Relaxed surfaces of HgZnSe2 (I-42d)

Miller indices refer to the conventional cell with roughly a = 5.9 Å, c = 11.8 Å. A slab's termination, or an adsorbate's site, needn't be the most stable one. Unless it was free, the lattice is the bulk crystal's, which may come from another functional.

A (103) slab (16 Hg, 32 Se and 16 Zn atoms), relaxed in r2SCAN+rVV10 with the first 22 atoms held:
64
Lattice="11.0114 0 0 3.1761 11.3932 0 0 0 27.1092" pbc="T T F"
Zn 11.648 2.892 11.528
Zn 13.236 8.589 11.528
Se 2.943 3.591 11.933
Se 4.531 9.288 11.933
Zn 4.554 1.8 12.339
Zn 6.142 7.497 12.339
Se 6.76 2.72 12.846
Se 8.348 8.416 12.846
Hg 8.472 0.708 13.149
Hg 10.06 6.404 13.149
Se 10.878 1.765 13.555
Se 12.466 7.462 13.555
Hg 2.966 5.312 13.96
Hg 4.554 11.009 13.96
Se 3.884 0.452 14.263
Se 5.472 6.149 14.263
Zn 6.884 4.22 14.77
Zn 8.472 9.917 14.77
Se 9.19 4.919 15.176
Se 10.778 10.616 15.176
Zn 10.802 3.128 15.581
Zn 12.39 8.825 15.581
Se 12.18 10.316 6.935
Hg 3.391 9.48 7.448
Se 5.884 9.325 7.634
Se 4.069 3.637 7.657
Se 7.802 2.418 8.374
Hg 2.065 2.47 8.431
Se 9.311 8.06 8.479
Zn 8.945 0.324 8.816
Zn 5.508 2.056 8.758
Zn 7.01 7.598 8.87
Se 2.114 7.269 9.461
Zn 10.835 6.629 9.588
Se 11.351 1.245 9.684
Hg 3.655 5.244 9.913
Hg 5.459 10.67 9.888
Se 4.687 0.429 10.328
Se 6.192 6.009 10.404
Hg 7.758 3.731 10.604
Hg 9.416 9.572 10.64
Se 10.206 4.804 11.011
Se 11.844 10.568 11.016
Se 2.014 4.023 16.105
Se 3.589 9.801 16.093
Hg 5.166 7.696 16.446
Hg 3.548 1.835 16.518
Se 6.043 3.052 16.727
Se 7.681 8.721 16.753
Hg 7.563 0.879 17.224
Hg 9.416 6.69 17.205
Se 10.232 1.574 17.442
Zn 2.394 5.922 17.52
Se 11.775 7.651 17.651
Zn 6.147 4.883 18.245
Zn 7.825 10.491 18.325
Zn 3.989 10.89 18.296
Se 4.414 6.422 18.647
Se 2.895 0.653 18.716
Hg 9.314 3.507 18.656
Se 8.162 5.528 19.409
Se 9.708 11.379 19.509
Hg 11.904 10.199 19.687
Se 3.222 9.748 20.196
